Relaxed point defects in IrOs3B4 (Amm2)

Each is one defect in a periodic cell, named by the atoms that it adds and removes. Nearby atoms may have rearranged, and its site needn't be the most stable one. Unless it was free, the lattice is the bulk crystal's, which may come from another functional.

One interstitial H atom (B8HIr2Os6), relaxed in r2SCAN with the lattice free:
17
Lattice="0 5.6413 -0.0003 5.9483 0 0 -2.9741 -2.8204 -5.0539" pbc="T T T"
Os -2.971 0.025 -5.052
Ir 2.977 -2.796 -5.046
Os 0.003 0.024 -5.01
B 2.977 -1.357 -3.367
B 2.977 1.406 -3.365
B 0.003 -1.374 -3.344
B 0.003 1.418 -3.346
Os -1.486 0.024 -2.526
Os 1.491 0.024 -2.526
Os -1.443 2.844 -2.546
Os 1.449 2.844 -2.546
H 2.977 2.891 -1.707
B 1.469 1.419 -0.839
B 4.484 1.419 -0.839
B 1.468 4.271 -0.838
B 4.486 4.271 -0.838
Ir 2.977 0.023 -0.008
